Relaxed surfaces of SiS2Cu2RbF3 (P-4)

Miller indices refer to the conventional cell with roughly a = 6.2 Å, c = 11.3 Å. A slab's termination, or an adsorbate's site, needn't be the most stable one. Unless it was free, the lattice is the bulk crystal's, which may come from another functional.

A (001) slab (4 Cu, 6 F, 2 Rb, 4 S and 2 Si atoms), relaxed in r2SCAN with the first 4 atoms held:
18
Lattice="6.1267 0 0 0 6.1267 0 0 0 24.4882" pbc="T T F"
S 1.279 1.238 10.421
S 4.848 4.889 10.421
F 3.063 3.063 13.133
Rb 0 3.063 13.266
S 4.88 1.274 7.948
S 1.247 4.853 7.948
Si 0 0 9.181
Cu 3.087 1.257 9.198
Cu 1.257 3.045 9.184
Cu 4.869 3.082 9.184
Cu 3.04 4.87 9.198
F 1.863 1.859 14.835
F 4.265 1.859 14.834
Si 3.063 3.063 14.835
F 1.862 4.267 14.834
F 4.264 4.268 14.835
Rb 3.063 0 16.433
F 3.063 3.063 16.53

A (100) slab (16 Cu, 24 F, 8 Rb, 16 S and 8 Si atoms), relaxed in r2SCAN with the first 24 atoms held:
72
Lattice="6.1267 0 0 0 22.5992 0 0 0 28.1534" pbc="T T F"
F 1.863 5.649 12.216
F 4.266 5.65 12.214
F 1.863 16.949 12.216
F 4.266 16.95 12.214
S 4.889 1.236 12.798
S 1.279 10.064 12.839
Cu 3.096 11.28 12.818
S 4.889 12.535 12.798
S 1.279 21.364 12.839
Cu 3.096 22.579 12.818
Si 0 0 14.077
Rb 3.063 4.08 14.077
Si 0 11.3 14.077
Rb 3.063 15.38 14.077
S 4.848 10.064 15.315
Cu 3.031 11.28 15.335
S 4.848 21.364 15.315
Cu 3.031 22.579 15.335
S 1.238 1.236 15.355
S 1.238 12.535 15.355
F 4.264 5.649 15.938
F 1.861 5.65 15.94
F 1.861 16.95 15.94
F 4.264 16.949 15.938
Si 0.091 11.785 8.421
Rb 3.215 3.261 8.613
S 4.07 12.098 8.675
S 1.292 0.533 8.906
Cu 3.179 22.236 9.191
S 5.109 21.402 9.253
F 1.882 5.385 9.809
F 4.278 5.411 9.821
S 0.905 13.263 9.839
Cu 3.143 13.671 9.927
F 1.878 16.461 9.882
F 4.257 16.457 9.879
Cu 5.056 12.235 10.651
Rb 0.002 18.327 10.656
F 3.065 18.421 10.696
F 3.058 7.222 10.838
Rb 0.011 7.179 10.929
Cu 1.254 22.366 10.887
Si 3.066 5.55 11.029
Si 3.067 16.783 11.012
Cu 4.923 22.556 11.016
F 3.078 3.844 11.199
Cu 1.256 11.563 11.178
F 3.083 14.994 11.366
F 3.044 3.694 16.787
Cu 4.87 0.263 16.975
F 3.049 15.143 16.954
Si 3.06 5.483 17.141
Cu 1.204 11.256 17.138
Si 3.06 16.849 17.124
Rb 6.116 18.479 17.224
Cu 4.873 11.066 17.267
F 3.069 18.522 17.316
Cu 1.07 0.935 17.502
Rb 6.125 7.027 17.497
F 3.061 7.121 17.458
Cu 2.984 2.371 18.227
S 5.222 1.963 18.315
F 1.87 5.157 18.275
F 4.248 5.161 18.272
F 1.849 16.711 18.332
F 4.245 16.684 18.344
S 1.018 10.103 18.901
Cu 2.948 10.937 18.963
S 4.835 11.833 19.247
S 2.057 0.799 19.478
Rb 2.911 14.561 19.54
Si 6.036 0.485 19.732

A (100) slab (16 Cu, 24 F, 8 Rb, 16 S and 8 Si atoms), relaxed in r2SCAN with the first 24 atoms held:
72
Lattice="6.1267 0 0 0 22.5992 0 0 0 28.1534" pbc="T T F"
F 1.863 5.649 12.216
F 4.266 5.65 12.214
F 1.863 16.949 12.216
F 4.266 16.95 12.214
S 4.889 1.236 12.798
S 1.279 10.064 12.839
Cu 3.096 11.28 12.818
S 4.889 12.535 12.798
S 1.279 21.364 12.839
Cu 3.096 22.579 12.818
Si 0 0 14.077
Rb 3.063 4.08 14.077
Si 0 11.3 14.077
Rb 3.063 15.38 14.077
S 4.848 10.064 15.315
Cu 3.031 11.28 15.335
S 4.848 21.364 15.315
Cu 3.031 22.579 15.335
S 1.238 1.236 15.355
S 1.238 12.535 15.355
F 4.264 5.649 15.938
F 1.861 5.65 15.94
F 1.861 16.95 15.94
F 4.264 16.949 15.938
Si 0.085 11.768 8.433
Rb 3.178 3.276 8.604
S 4.066 12.105 8.68
S 1.686 0.344 8.773
Cu 3.517 22.074 9.263
S 5.455 21.231 9.466
F 1.877 5.395 9.81
F 4.274 5.416 9.82
S 0.895 13.249 9.838
Cu 3.116 13.657 9.933
F 1.882 16.402 9.887
F 4.257 16.397 9.887
Cu 5.037 12.219 10.657
Rb 0.007 18.217 10.664
F 3.065 18.38 10.659
Cu 1.246 22.063 10.678
F 3.059 7.226 10.843
Rb 0.008 7.185 10.933
Si 3.066 5.553 11.029
Si 3.068 16.751 11.013
Cu 4.979 22.444 11.147
F 3.074 3.847 11.195
Cu 1.253 11.55 11.172
F 3.08 14.974 11.399
F 3.047 3.675 16.755
Cu 4.873 0.251 16.981
Cu 1.147 11.144 17.007
F 3.053 15.147 16.959
Si 3.059 5.451 17.14
Si 3.061 16.853 17.124
Rb 6.119 18.484 17.221
F 3.068 18.526 17.311
Cu 1.09 0.919 17.496
Rb 6.12 6.918 17.489
F 3.061 7.081 17.494
Cu 4.88 10.764 17.475
Cu 3.011 2.358 18.22
S 5.232 1.949 18.315
F 1.87 5.097 18.267
F 4.245 5.102 18.266
F 1.852 16.716 18.334
F 4.249 16.695 18.343
S 0.672 9.932 18.687
Cu 2.61 10.774 18.891
S 4.441 11.643 19.381
S 2.06 0.805 19.473
Rb 2.949 14.575 19.549
Si 6.042 0.469 19.72

A (102) slab (24 Cu, 36 F, 12 Rb, 24 S and 12 Si atoms), relaxed in r2SCAN with the first 40 atoms held:
108
Lattice="12.2534 0 0 0 16.6681 0 0 0 28.3738" pbc="T T F"
Cu 3.031 6.721 12.117
Cu 9.158 6.721 12.117
F 3.063 12.588 12.103
F 9.19 12.588 12.103
F 1.861 14.625 12.542
F 4.264 14.626 12.54
F 7.988 14.625 12.542
F 10.39 14.626 12.54
S 1.238 7.558 13.054
S 7.365 7.558 13.054
Cu 4.868 5.446 13.348
Cu 10.995 5.446 13.348
Cu 1.259 5.398 13.392
Cu 7.385 5.398 13.392
Si 3.063 13.742 13.355
Si 9.19 13.742 13.355
S 1.279 3.229 13.684
S 7.405 3.229 13.684
F 1.863 12.858 14.17
F 4.266 12.86 14.169
F 7.99 12.858 14.17
F 10.392 12.86 14.169
Rb 3.063 10.426 14.278
Rb 9.19 10.426 14.278
Rb 0 14.806 14.509
Rb 6.127 14.806 14.509
Cu 3.096 4.068 14.564
Cu 9.222 4.068 14.564
F 3.063 14.897 14.607
F 9.19 14.897 14.607
S 4.848 1.408 15.363
S 10.975 1.408 15.363
Si 0 3.156 15.432
Si 6.127 3.156 15.432
S 4.889 4.934 15.473
S 11.015 4.934 15.473
Cu 3.031 2.217 16.27
Cu 9.158 2.217 16.27
F 3.063 8.084 16.257
F 9.19 8.084 16.257
F 4.707 1.854 7.328
F 2.337 2.231 7.653
F 3.233 16.644 7.794
Si 3.566 1.452 8.489
S 0.795 11.683 8.559
Cu 1.257 9.601 8.844
Cu 2.921 11.51 8.804
S 5.012 11.976 8.908
Rb 6.587 2.793 8.954
Cu 6.087 10.139 9.216
F 3.912 2.957 9.312
F 4.812 0.731 9.443
S 1.316 7.553 9.566
S 7.144 8.266 9.609
F 9.018 1.403 9.742
Rb 1.284 3.572 9.685
F 2.457 1.109 9.767
Rb 3.18 15.102 10.048
Cu 11.932 10.854 10.195
Rb 9.125 15.208 10.226
F 11.125 2.295 10.257
Cu 2.967 8.766 10.46
Cu 9.061 8.775 10.539
Cu 4.441 11.075 10.809
F 8.673 3.406 10.86
Si 9.733 2.191 11.057
S 4.888 5.875 11.205
S 10.969 5.925 11.205
Si 12.242 7.666 11.275
Si 6.025 7.723 11.362
S 10.949 9.394 11.444
S 4.554 9.179 11.923
F 9.442 0.888 11.953
F 10.386 2.975 12.382
F 1.806 10.094 16.693
F 4.215 10.138 16.736
F 7.935 10.085 16.701
F 10.341 10.129 16.756
S 7.323 3.013 17.221
S 1.308 3.221 17.165
Cu 11.284 0.501 17.347
Cu 4.839 0.997 17.506
Si 3.012 9.249 17.515
Si 9.135 9.222 17.525
Cu 7.506 0.857 17.572
S 4.252 14.061 17.979
S 7.532 15.404 17.975
S 0.759 15.674 17.95
Rb 9.18 5.898 18.12
Rb 3.014 5.992 18.081
Cu 1.399 1.248 18.177
F 1.806 8.322 18.312
F 7.927 8.295 18.308
F 10.337 8.336 18.365
F 4.212 8.36 18.36
Cu 2.932 15.942 18.366
F 10.091 3.344 18.49
Si 5.51 15.532 18.526
Rb 6.096 10.447 18.65
Rb 12.202 10.42 18.675
F 9.087 10.34 18.793
F 2.968 10.369 18.777
Cu 9.383 16.323 18.87
Cu 11.207 2.157 19.278
S 4.607 0.437 19.598
Si 11.756 16.443 19.559
S 0.551 1.346 20.493
S 10.419 15.207 20.485
